Relaxed surfaces of Hg4S3Se (P3221)

Miller indices refer to the conventional cell with roughly a = 8.3 Å, c = 9.6 Å. A slab's termination, or an adsorbate's site, needn't be the most stable one. Unless it was free, the lattice is the bulk crystal's, which may come from another functional.

A (10-10) slab (24 Hg, 18 S and 6 Se atoms), relaxed in r2SCAN+rVV10 with the first 20 atoms held:
48
Lattice="8.3985 0 0 0 9.5999 0 0 0 28.6867" pbc="T T F"
Hg 0.558 6.366 11.482
Hg 4.795 6.4 11.508
Hg 3.008 3.2 12.54
Hg 7.229 3.2 12.54
Se 2.117 8 12.54
S 6.259 8 12.54
Hg 0.558 0.034 13.597
Hg 4.795 0 13.571
S 3.169 1.6 14.324
S 7.346 1.629 14.343
Se 5.241 4.8 14.343
S 1.064 4.829 14.363
Hg 2.684 6.4 15.164
Hg 6.936 6.434 15.165
Hg 0.905 3.234 16.131
Hg 5.104 3.166 16.222
S 4.188 7.971 16.166
S 8.387 8.029 16.186
Hg 6.883 0 17.189
Hg 2.736 9.566 17.188
Se 1.088 4.667 6.933
S 5.285 4.784 7.026
Hg 2.721 6.239 7.941
Hg 6.899 6.256 7.932
Hg 5.262 3.287 8.837
S 8.348 7.895 8.836
Hg 1.06 3.181 8.887
S 4.113 7.927 8.87
Hg 2.621 9.51 9.812
Hg 6.873 9.47 9.812
S 1.083 1.556 10.607
Se 5.249 1.573 10.62
S 7.358 4.758 10.746
S 3.179 4.787 10.768
Se 1.05 1.608 17.992
S 5.269 1.574 17.979
S 3.151 4.832 18.1
S 7.383 4.853 18.153
Hg 0.528 6.497 18.933
Hg 4.682 6.477 18.896
Hg 3.142 3.231 19.836
Hg 7.375 3.223 19.866
S 1.995 8.079 19.914
Se 6.237 8.057 19.986
Hg 0.584 0.18 20.797
Hg 4.736 0.245 20.814
S 7.39 1.715 21.662
S 3.133 1.767 21.666

A (10-12) slab (36 Hg, 27 S and 9 Se atoms), relaxed in r2SCAN+rVV10 with the first 32 atoms held:
72
Lattice="8.3985 0 0 0 17.4287 0 0 0 26.2182" pbc="T T F"
Hg 0.558 15.782 11.049
Hg 4.795 15.785 11.006
Hg 0.905 3.958 11.103
Hg 5.104 4.072 11.109
S 4.188 12.721 11.076
S 8.387 12.737 11.136
Hg 0.595 9.673 11.206
Hg 4.757 9.676 11.163
Se 1.041 6.426 11.432
S 5.263 6.426 11.467
S 3.169 16.038 12.756
S 7.346 16.038 12.792
Hg 2.736 12.748 12.97
Hg 6.883 12.766 12.999
Hg 3.008 0.98 13.109
Hg 7.229 0.98 13.109
S 2.06 9.694 13.109
Se 6.316 9.694 13.109
Hg 2.736 6.641 13.248
Hg 6.883 6.623 13.219
S 7.346 3.35 13.427
S 3.169 3.35 13.462
Se 1.041 12.962 14.786
S 5.263 12.962 14.751
Hg 0.595 9.715 15.012
S 4.188 6.667 15.142
S 8.387 6.651 15.082
Hg 4.757 9.712 15.055
Hg 5.104 15.316 15.109
Hg 0.905 15.43 15.115
Hg 0.558 3.606 15.169
Hg 4.795 3.603 15.212
S 7.808 0.767 6.064
S 1.519 12.401 7.095
Hg 7.925 2.789 7.218
Se 5.429 12.109 7.324
Hg 0.663 16.996 7.611
Hg 5.715 14.476 7.868
Hg 0.456 10.527 7.967
S 7.952 4.958 8.106
Hg 5.619 5.005 8.167
S 3.28 4.894 8.367
Hg 3.083 7.118 9.123
Hg 2.84 12.622 9.064
Se 2.189 15.83 9.145
S 6.181 16.37 9.125
S 7.551 9.124 9.366
S 3.163 9.458 9.425
Hg 6.811 12.152 9.426
Hg 3.105 1.483 9.986
Se 5.535 1.816 10.161
S 0.785 1.683 10.408
S 0.785 0.277 15.81
Se 5.535 0.144 16.057
Hg 3.105 0.477 16.233
Hg 6.811 7.236 16.792
S 3.163 9.93 16.794
S 7.551 10.264 16.852
S 6.181 3.018 17.093
Se 2.189 3.558 17.073
Hg 3.083 12.27 17.095
Hg 2.84 6.766 17.154
S 3.28 14.494 17.851
Hg 5.619 14.383 18.052
S 7.952 14.43 18.112
Hg 0.456 8.861 18.251
Hg 5.715 4.912 18.35
Hg 0.663 2.393 18.608
Se 5.429 7.279 18.894
Hg 7.925 16.599 19
S 1.519 6.987 19.123
S 7.808 1.192 20.154

A (11-20) slab (36 Hg, 27 S and 9 Se atoms), relaxed in r2SCAN+rVV10 with the first 32 atoms held:
72
Lattice="9.5999 0 0 0 14.5466 0 0 0 27.9491" pbc="T T F"
Hg 6.434 3.591 11.269
Hg 6.366 10.956 11.269
S 8.029 1.823 11.428
Se 4.8 5.47 11.405
Se 8 9.077 11.405
S 4.771 12.724 11.428
S 1.6 7.273 12.424
Se 1.6 0 12.481
Hg 0 2.624 13.048
Hg 3.2 11.922 13.048
Hg 3.166 4.648 13.1
Hg 0.034 9.898 13.1
Hg 6.4 0 13.372
Hg 6.4 7.273 13.394
S 4.8 1.784 13.533
S 7.971 5.47 13.51
S 4.829 9.077 13.51
S 8 12.763 13.533
S 1.571 3.627 14.552
S 1.629 10.92 14.552
Hg 9.566 6.216 15.121
Hg 3.234 8.331 15.121
Hg 3.2 1.031 15.159
Hg 0 13.515 15.159
Hg 6.366 3.682 15.468
Hg 6.434 10.864 15.468
Se 8 1.804 15.605
S 4.771 5.45 15.627
S 8.029 9.096 15.627
Se 4.8 12.743 15.605
S 1.6 0 16.623
Se 1.6 7.273 16.68
Se 7.997 1.831 7.1
Se 4.803 12.715 7.1
S 4.799 5.433 7.238
S 8.001 9.113 7.238
Hg 6.363 3.669 7.28
Hg 6.436 10.877 7.28
Hg 9.51 2.779 8.805
Hg 3.277 4.523 8.793
Hg 9.523 10.024 8.793
Hg 3.29 11.768 8.805
Hg 6.4 0 9.123
Hg 6.4 7.273 9.124
S 4.816 1.778 9.316
S 8.047 5.537 9.322
S 4.753 9.009 9.322
S 7.984 12.769 9.316
S 1.601 3.653 10.228
S 1.599 10.893 10.228
Hg 3.273 1.011 10.941
Hg 0 6.296 10.945
Hg 3.2 8.25 10.945
Hg 9.527 13.536 10.941
Hg 0.107 2.716 17.176
Hg 3.171 4.568 17.154
Hg 0.029 9.978 17.154
Hg 3.093 11.831 17.176
Hg 6.4 0 17.704
S 4.787 1.73 17.783
Hg 6.4 7.273 17.752
S 8.013 12.817 17.783
S 7.998 5.54 17.859
S 4.802 9.006 17.859
S 1.649 3.649 18.719
S 1.551 10.898 18.719
Hg 3.139 0.919 19.288
Hg 0.062 6.382 19.324
Hg 3.138 8.165 19.324
Hg 0.061 13.627 19.288
S 1.6 7.273 20.848
Se 1.6 0 20.959

A (01-11) slab (24 Hg, 18 S and 6 Se atoms), relaxed in r2SCAN+rVV10 with the first 24 atoms held:
48
Lattice="8.3985 0 0 -4.1992 12.044 0 0 0 23.8197" pbc="T T F"
S 3.169 6.745 9.93
S -1.053 6.78 9.928
Hg 4.795 5.015 10.296
Hg 0.558 5.058 10.296
Se 2.117 3.117 10.44
S 6.259 3.117 10.44
Hg 0.905 9.139 10.383
Hg 5.104 9.139 10.497
Hg 0.558 1.176 10.584
Hg 4.795 1.219 10.584
S -1.03 11.533 10.951
S 3.146 11.498 10.952
S 5.263 8.936 12.869
Se 1.041 8.971 12.867
Hg -1.515 7.2 13.179
Hg 2.736 7.172 13.199
S -0.011 5.342 13.329
S 4.188 5.284 13.348
Hg -1.191 11.335 13.339
Hg 3.03 11.335 13.339
Hg 2.684 3.426 13.498
Hg 6.936 3.454 13.478
S 1.064 1.691 13.808
Se 5.241 1.656 13.81
Se 5.399 4.611 6.195
S 1.239 4.513 6.335
Hg 2.56 2.672 7.048
Hg 6.771 2.723 7.063
S -0.186 0.9 7.539
S 4.044 0.894 7.508
Hg -1.921 6.084 7.83
Hg -1.539 11.023 7.803
Hg 2.58 11.073 7.815
Hg 2.331 5.892 7.881
Se 5.183 9.204 7.996
S 1.011 9.308 8.004
S -1.086 11.198 15.722
S 3.104 11.24 15.723
Hg 0.236 2.482 15.884
Hg 4.38 2.473 15.983
Hg 0.517 9.464 15.988
Hg 4.683 9.497 15.987
S 1.934 7.578 16.321
Se -2.221 7.554 16.373
Hg 0.507 5.741 16.746
Hg 4.625 5.69 16.822
S -0.809 3.887 17.437
S 3.296 3.854 17.534
